Relaxed structures from a DFT study of CCHCHCHCC adsorbed on Ir(211)

They can include metastable forms and reference structures, such as a clean host or a free molecule. Learned potentials proposed many of the starting structures, and made any amorphous part.

A slab (C6H3Ir72), relaxed in rev-vdW-DF2 with the first 36 atoms held:
81
Lattice="10.5678 0 0 -2.1136 10.3543 0 0 0 25" pbc="T T F"
Ir 9.511 0.863 6
Ir 7.397 2.589 6
Ir 5.284 4.314 6
Ir 3.17 6.04 6
Ir 1.057 7.766 6
Ir -1.057 9.492 6
Ir 3.523 0 6.788
Ir 1.409 1.726 6.788
Ir -0.705 3.451 6.788
Ir 7.75 5.177 6.788
Ir 5.636 6.903 6.788
Ir 3.523 8.629 6.788
Ir 5.988 0.863 7.575
Ir 3.875 2.589 7.575
Ir 1.761 4.314 7.575
Ir -0.352 6.04 7.575
Ir 8.102 7.766 7.575
Ir 5.988 9.492 7.575
Ir 0 0 8.363
Ir 8.454 1.726 8.363
Ir 6.341 3.451 8.363
Ir 4.227 5.177 8.363
Ir 2.114 6.903 8.363
Ir 0 8.629 8.363
Ir 2.466 0.863 9.151
Ir 0.352 2.589 9.151
Ir 8.806 4.314 9.151
Ir 6.693 6.04 9.151
Ir 4.579 7.766 9.151
Ir 2.466 9.492 9.151
Ir 7.045 0 9.938
Ir 4.932 1.726 9.938
Ir 2.818 3.451 9.938
Ir 0.705 5.177 9.938
Ir -1.409 6.903 9.938
Ir 7.045 8.629 9.938
Ir 9.502 0.852 10.699
Ir 7.378 2.575 10.706
Ir 5.263 4.301 10.717
Ir 3.163 6.032 10.712
Ir 1.048 7.742 10.717
Ir -1.066 9.47 10.706
Ir 1.375 1.707 11.494
Ir 9.851 3.415 11.494
Ir 7.728 5.157 11.452
Ir 5.615 6.875 11.463
Ir 3.5 8.603 11.463
Ir 1.393 10.329 11.452
Ir 3.864 2.593 12.243
Ir -0.346 6.031 12.243
Ir 5.974 9.474 12.213
Ir 5.992 0.863 12.257
Ir 1.761 4.314 12.257
Ir 8.101 7.77 12.257
Ir 8.45 1.738 13.129
Ir 6.342 3.447 13.125
Ir -0.005 8.629 13.125
Ir -2.102 10.353 13.129
Ir 4.223 5.178 13.153
Ir 2.115 6.9 13.153
Ir 2.506 0.81 13.777
Ir 8.746 4.343 13.777
Ir 6.682 6.029 13.78
Ir 4.572 7.758 13.794
Ir 2.456 9.479 13.78
Ir 0.294 2.518 14.075
Ir 4.884 1.659 14.496
Ir 9.102 6.843 14.496
Ir 7.008 8.604 14.517
Ir 4.915 10.313 14.517
Ir 2.855 3.378 14.564
Ir 0.624 5.199 14.564
C 9.143 0.412 14.723
C 9.914 1.36 15.483
C 1.142 3.555 15.625
C 9.987 1.456 16.861
C 0.988 3.374 17.017
H 9.395 0.735 17.433
C 0.184 2.394 17.581
H 1.542 4.053 17.672
H 0.14 2.344 18.671

A slab (C6H3Ir72), relaxed in rev-vdW-DF2 with the first 36 atoms held:
81
Lattice="10.5678 0 0 -2.1136 10.3543 0 0 0 25" pbc="T T F"
Ir 9.511 0.863 6
Ir 7.397 2.589 6
Ir 5.284 4.314 6
Ir 3.17 6.04 6
Ir 1.057 7.766 6
Ir -1.057 9.492 6
Ir 3.523 0 6.788
Ir 1.409 1.726 6.788
Ir -0.705 3.451 6.788
Ir 7.75 5.177 6.788
Ir 5.636 6.903 6.788
Ir 3.523 8.629 6.788
Ir 5.988 0.863 7.575
Ir 3.875 2.589 7.575
Ir 1.761 4.314 7.575
Ir -0.352 6.04 7.575
Ir 8.102 7.766 7.575
Ir 5.988 9.492 7.575
Ir 0 0 8.363
Ir 8.454 1.726 8.363
Ir 6.341 3.451 8.363
Ir 4.227 5.177 8.363
Ir 2.114 6.903 8.363
Ir 0 8.629 8.363
Ir 2.466 0.863 9.151
Ir 0.352 2.589 9.151
Ir 8.806 4.314 9.151
Ir 6.693 6.04 9.151
Ir 4.579 7.766 9.151
Ir 2.466 9.492 9.151
Ir 7.045 0 9.938
Ir 4.932 1.726 9.938
Ir 2.818 3.451 9.938
Ir 0.705 5.177 9.938
Ir -1.409 6.903 9.938
Ir 7.045 8.629 9.938
Ir 9.506 0.835 10.702
Ir 7.39 2.581 10.707
Ir 5.254 4.303 10.686
Ir 3.152 6.024 10.71
Ir 1.053 7.76 10.703
Ir -1.069 9.471 10.717
Ir 3.524 8.612 11.445
Ir 1.405 1.695 11.473
Ir 9.845 3.424 11.477
Ir 7.746 5.168 11.453
Ir 5.612 6.886 11.453
Ir 1.394 10.335 11.483
Ir -0.35 6.041 12.249
Ir 5.973 0.853 12.252
Ir 3.896 2.59 12.268
Ir 1.766 4.323 12.267
Ir 8.094 7.78 12.261
Ir 5.97 9.531 12.309
Ir 0.012 0.008 13.122
Ir 6.342 3.502 13.09
Ir 4.244 5.168 13.116
Ir 2.125 6.889 13.136
Ir -0.031 8.591 13.113
Ir 8.492 1.697 13.17
Ir 0.421 2.566 13.797
Ir 6.671 6.072 13.786
Ir 4.564 7.747 13.76
Ir 2.407 9.381 13.812
Ir 2.442 0.811 13.933
Ir 8.799 4.308 13.936
Ir 2.766 3.459 14.52
Ir 0.652 5.109 14.507
Ir 9.081 6.841 14.504
Ir 6.992 8.554 14.518
C 7.59 2.848 14.613
Ir 4.926 1.917 14.652
Ir 4.907 10.248 14.658
C 3.838 0.181 15.274
C 6.794 2.007 15.463
C 4.615 0.654 16.377
C 7.09 1.038 16.488
C 6.007 0.097 16.628
H 8.03 1.001 17.044
H 4.122 1.151 17.223
H 4.005 9.602 17.308

A slab (C6H3Ir72), relaxed in rev-vdW-DF2 with the first 36 atoms held:
81
Lattice="10.5678 0 0 -2.1136 10.3543 0 0 0 25" pbc="T T F"
Ir 9.511 0.863 6
Ir 7.397 2.589 6
Ir 5.284 4.314 6
Ir 3.17 6.04 6
Ir 1.057 7.766 6
Ir -1.057 9.492 6
Ir 3.523 0 6.788
Ir 1.409 1.726 6.788
Ir -0.705 3.451 6.788
Ir 7.75 5.177 6.788
Ir 5.636 6.903 6.788
Ir 3.523 8.629 6.788
Ir 5.988 0.863 7.575
Ir 3.875 2.589 7.575
Ir 1.761 4.314 7.575
Ir -0.352 6.04 7.575
Ir 8.102 7.766 7.575
Ir 5.988 9.492 7.575
Ir 0 0 8.363
Ir 8.454 1.726 8.363
Ir 6.341 3.451 8.363
Ir 4.227 5.177 8.363
Ir 2.114 6.903 8.363
Ir 0 8.629 8.363
Ir 2.466 0.863 9.151
Ir 0.352 2.589 9.151
Ir 8.806 4.314 9.151
Ir 6.693 6.04 9.151
Ir 4.579 7.766 9.151
Ir 2.466 9.492 9.151
Ir 7.045 0 9.938
Ir 4.932 1.726 9.938
Ir 2.818 3.451 9.938
Ir 0.705 5.177 9.938
Ir -1.409 6.903 9.938
Ir 7.045 8.629 9.938
Ir 9.502 0.853 10.708
Ir 7.39 2.566 10.717
Ir 5.277 4.289 10.695
Ir 3.158 6.031 10.697
Ir 1.029 7.753 10.686
Ir -1.078 9.476 10.718
Ir 1.392 1.708 11.46
Ir 9.851 3.429 11.465
Ir 7.733 5.145 11.468
Ir 5.61 6.884 11.48
Ir 3.503 8.605 11.475
Ir 1.391 10.335 11.458
Ir 1.759 4.315 12.232
Ir 5.998 0.873 12.261
Ir 3.883 2.595 12.264
Ir -0.327 6.04 12.271
Ir 8.105 7.773 12.263
Ir 5.985 9.505 12.258
Ir 8.459 1.728 13.143
Ir 6.349 3.446 13.113
Ir 4.262 5.157 13.127
Ir 2.075 6.942 13.138
Ir 0.002 8.62 13.129
Ir 10.564 0.003 13.156
Ir 2.429 0.809 13.754
Ir 0.359 2.574 13.787
Ir 8.804 4.308 13.793
Ir 6.739 6.032 13.802
Ir 2.438 9.539 13.795
Ir 4.556 7.731 13.951
Ir 9.124 6.834 14.51
Ir 6.984 8.555 14.5
Ir 4.852 10.291 14.507
Ir 4.851 1.673 14.624
Ir 2.802 3.431 14.595
Ir 0.694 5.113 14.559
C 3.296 6.256 14.592
C 2.741 5.293 15.544
C 3.953 2.706 16.025
C 2.972 5.395 16.952
C 3.961 3.122 17.342
H 2.863 6.392 17.393
C 3.459 4.382 17.764
H 4.444 2.49 18.094
H 3.595 4.622 18.821

A slab (C6H3Ir72), relaxed in rev-vdW-DF2 with the first 36 atoms held:
81
Lattice="10.5678 0 0 -2.1136 10.3543 0 0 0 25" pbc="T T F"
Ir 9.511 0.863 6
Ir 7.397 2.589 6
Ir 5.284 4.314 6
Ir 3.17 6.04 6
Ir 1.057 7.766 6
Ir -1.057 9.492 6
Ir 3.523 0 6.788
Ir 1.409 1.726 6.788
Ir -0.705 3.451 6.788
Ir 7.75 5.177 6.788
Ir 5.636 6.903 6.788
Ir 3.523 8.629 6.788
Ir 5.988 0.863 7.575
Ir 3.875 2.589 7.575
Ir 1.761 4.314 7.575
Ir -0.352 6.04 7.575
Ir 8.102 7.766 7.575
Ir 5.988 9.492 7.575
Ir 0 0 8.363
Ir 8.454 1.726 8.363
Ir 6.341 3.451 8.363
Ir 4.227 5.177 8.363
Ir 2.114 6.903 8.363
Ir 0 8.629 8.363
Ir 2.466 0.863 9.151
Ir 0.352 2.589 9.151
Ir 8.806 4.314 9.151
Ir 6.693 6.04 9.151
Ir 4.579 7.766 9.151
Ir 2.466 9.492 9.151
Ir 7.045 0 9.938
Ir 4.932 1.726 9.938
Ir 2.818 3.451 9.938
Ir 0.705 5.177 9.938
Ir -1.409 6.903 9.938
Ir 7.045 8.629 9.938
Ir 9.478 0.859 10.685
Ir 7.387 2.586 10.701
Ir 5.285 4.309 10.701
Ir 3.166 6.013 10.681
Ir 1.052 7.746 10.692
Ir -1.075 9.479 10.697
Ir 1.392 1.705 11.467
Ir 9.845 3.437 11.46
Ir 7.739 5.165 11.457
Ir 5.619 6.879 11.462
Ir 3.502 8.608 11.475
Ir 1.388 10.332 11.49
Ir 3.898 2.606 12.247
Ir 5.981 0.87 12.253
Ir 1.771 4.335 12.258
Ir -0.361 6.049 12.263
Ir 8.107 7.752 12.259
Ir 6.009 9.494 12.272
Ir 10.525 0.031 13.09
Ir 8.45 1.738 13.142
Ir 6.336 3.452 13.139
Ir 4.22 5.187 13.119
Ir 2.148 6.892 13.105
Ir -0.052 8.647 13.228
Ir 0.321 2.629 13.784
Ir 8.778 4.266 13.773
Ir 6.655 6.024 13.776
Ir 4.63 7.761 13.806
Ir 2.421 0.918 13.929
Ir 2.492 9.446 13.97
Ir 4.861 1.646 14.496
Ir 2.753 3.414 14.503
Ir 4.894 10.301 14.503
Ir 0.74 5.153 14.574
Ir 9.064 6.727 14.625
C 1.299 7.943 14.638
Ir 7.045 8.606 14.556
C -0.937 9.87 14.636
C 0.573 7.025 15.469
C -1.74 9.436 15.771
H 8.387 10.247 16.367
C -0.485 7.192 16.453
C -1.543 8.176 16.471
H -0.554 6.43 17.235
H 8.313 8.014 17.287

A slab (C6H3Ir72), relaxed in rev-vdW-DF2 with the first 36 atoms held:
81
Lattice="10.5678 0 0 -2.1136 10.3543 0 0 0 25" pbc="T T F"
Ir 9.511 0.863 6
Ir 7.397 2.589 6
Ir 5.284 4.314 6
Ir 3.17 6.04 6
Ir 1.057 7.766 6
Ir -1.057 9.492 6
Ir 3.523 0 6.788
Ir 1.409 1.726 6.788
Ir -0.705 3.451 6.788
Ir 7.75 5.177 6.788
Ir 5.636 6.903 6.788
Ir 3.523 8.629 6.788
Ir 5.988 0.863 7.575
Ir 3.875 2.589 7.575
Ir 1.761 4.314 7.575
Ir -0.352 6.04 7.575
Ir 8.102 7.766 7.575
Ir 5.988 9.492 7.575
Ir 0 0 8.363
Ir 8.454 1.726 8.363
Ir 6.341 3.451 8.363
Ir 4.227 5.177 8.363
Ir 2.114 6.903 8.363
Ir 0 8.629 8.363
Ir 2.466 0.863 9.151
Ir 0.352 2.589 9.151
Ir 8.806 4.314 9.151
Ir 6.693 6.04 9.151
Ir 4.579 7.766 9.151
Ir 2.466 9.492 9.151
Ir 7.045 0 9.938
Ir 4.932 1.726 9.938
Ir 2.818 3.451 9.938
Ir 0.705 5.177 9.938
Ir -1.409 6.903 9.938
Ir 7.045 8.629 9.938
Ir 9.495 0.846 10.718
Ir 7.382 2.572 10.718
Ir 5.266 4.293 10.713
Ir 3.149 6.023 10.721
Ir 1.037 7.752 10.714
Ir -1.071 9.473 10.713
Ir 5.614 6.882 11.445
Ir 1.388 1.71 11.457
Ir 9.851 3.442 11.473
Ir 7.74 5.156 11.47
Ir 3.494 8.605 11.462
Ir 1.39 10.339 11.454
Ir 5.989 0.876 12.259
Ir 3.862 2.599 12.256
Ir 1.754 4.323 12.293
Ir -0.33 6.044 12.284
Ir 8.111 7.757 12.251
Ir 5.991 9.506 12.255
Ir 0.006 0.001 13.14
Ir 6.338 3.463 13.145
Ir 4.221 5.185 13.112
Ir 2.093 6.899 13.131
Ir 0.014 8.631 13.132
Ir 8.462 1.742 13.159
Ir 2.454 0.849 13.768
Ir 0.352 2.528 13.771
Ir 8.728 4.268 13.844
Ir 6.619 6.049 13.756
Ir 4.569 7.771 13.778
Ir 2.461 9.489 13.781
Ir 4.882 1.653 14.495
Ir 9.049 6.985 14.548
Ir 6.978 8.573 14.496
Ir 4.873 10.292 14.5
Ir 2.922 3.382 14.596
Ir 0.641 5.139 14.713
C 9.361 5.259 15.52
C 2.202 4.332 16.017
C 1.211 4.943 16.674
C 8.914 5.329 16.861
H 7.832 5.36 17.02
C 0.571 5.105 17.885
C -0.808 5.327 17.971
H 1.155 4.982 18.8
H 9.309 5.421 18.961
